Relaxed crystal structures

Ag2HgBr4 (I-4), relaxed in HSEsol:
{"group": "I-4", "cell": {"a": 6.023, "c": 11.976}, "sites": [["Ag", "2a", 0, 0, 0], ["Ag", "2c", 0, 0.5, 0.25], ["Hg", "2b", 0, 0, 0.5], ["Br", "8g", 0.2314, 0.2617, 0.631]]}

HgGa2S4 (I-4), relaxed in HSEsol:
{"group": "I-4", "cell": {"a": 5.517, "c": 10.188}, "sites": [["Hg", "2a", 0, 0, 0], ["Ga", "2b", 0, 0, 0.5], ["Ga", "2c", 0, 0.5, 0.25], ["S", "8g", 0.2701, 0.2695, 0.1369]]}

HgAl2S4 (I-4), relaxed in HSEsol:
{"group": "I-4", "cell": {"a": 5.51, "c": 10.165}, "sites": [["Hg", "2a", 0, 0, 0], ["Al", "2b", 0, 0, 0.5], ["Al", "2c", 0, 0.5, 0.25], ["S", "8g", 0.268, 0.2752, 0.1359]]}

Li2HgCl4 (I-4), relaxed in HSEsol:
{"group": "I-4", "cell": {"a": 5.581, "c": 11.051}, "sites": [["Li", "2a", 0, 0, 0], ["Li", "2c", 0, 0.5, 0.25], ["Hg", "2b", 0, 0, 0.5], ["Cl", "8g", 0.2681, 0.2531, 0.6272]]}

Li2HgBr4 (I-4), relaxed in HSEsol:
{"group": "I-4", "cell": {"a": 5.815, "c": 11.759}, "sites": [["Li", "2a", 0, 0, 0], ["Li", "2c", 0, 0.5, 0.25], ["Hg", "2b", 0, 0, 0.5], ["Br", "8g", 0.2558, 0.2604, 0.6303]]}

Ag2HgI4 (I-4), relaxed in HSEsol:
{"group": "I-4", "cell": {"a": 6.349, "c": 12.784}, "sites": [["Ag", "2a", 0, 0, 0], ["Ag", "2c", 0, 0.5, 0.25], ["Hg", "2b", 0, 0, 0.5], ["I", "8g", 0.235, 0.2628, 0.6314]]}

RbLiHgCl4 (I-4), relaxed in HSEsol:
{"group": "I-4", "cell": {"a": 7.081, "c": 8.368}, "sites": [["Rb", "2a", 0, 0, 0], ["Li", "2c", 0, 0.5, 0.25], ["Hg", "2b", 0, 0, 0.5], ["Cl", "8g", 0.2293, 0.1758, 0.6693]]}

RbLiHgCl4 (I-4), relaxed in HSEsol:
{"group": "I-4", "cell": {"a": 7.104, "c": 8.225}, "sites": [["Rb", "2a", 0, 0, 0], ["Hg", "2c", 0, 0.5, 0.25], ["Li", "2b", 0, 0, 0.5], ["Cl", "8g", 0.2178, 0.1764, 0.651]]}

CsLiHgCl4 (I-4), relaxed in HSEsol:
{"group": "I-4", "cell": {"a": 7.271, "c": 8.801}, "sites": [["Cs", "2a", 0, 0, 0], ["Li", "2c", 0, 0.5, 0.25], ["Hg", "2b", 0, 0, 0.5], ["Cl", "8g", 0.2336, 0.1564, 0.6612]]}

CsNaHgCl4 (I-4), relaxed in HSEsol:
{"group": "I-4", "cell": {"a": 7.489, "c": 8.569}, "sites": [["Cs", "2a", 0, 0, 0], ["Na", "2c", 0, 0.5, 0.25], ["Hg", "2b", 0, 0, 0.5], ["Cl", "8g", 0.2083, 0.1794, 0.6636]]}

LiHgAlCl4 (I-4), relaxed in HSEsol:
{"group": "I-4", "cell": {"a": 7.068, "c": 9.169}, "sites": [["Hg", "2a", 0, 0, 0], ["Li", "2c", 0, 0.5, 0.25], ["Al", "2b", 0, 0, 0.5], ["Cl", "8g", 0.2168, 0.1216, 0.6337]]}

CsLiHgCl4 (I222), relaxed in HSEsol:
{"group": "I222", "cell": {"a": 8.354, "b": 8.343, "c": 6.462}, "sites": [["Cs", "2a", 0, 0, 0], ["Hg", "2b", 0.5, 0, 0], ["Li", "2d", 0, 0.5, 0], ["Cl", "8k", 0.3424, 0.1504, 0.2637]]}

CsLiHgCl4 (P2), relaxed in HSEsol:
{"group": "P2", "cell": {"a": 5.353, "b": 5.513, "c": 7.883, "beta": 109.84}, "sites": [["Hg", "1a", 0, 0, 0], ["Li", "1c", 0.5, 0.4761, 0], ["Cs", "1d", 0.5, 0.7324, 0.5], ["Cl", "2e", 0.3752, 0.2336, 0.2039], ["Cl", "2e", 0.8458, 0.7138, 0.1931]]}
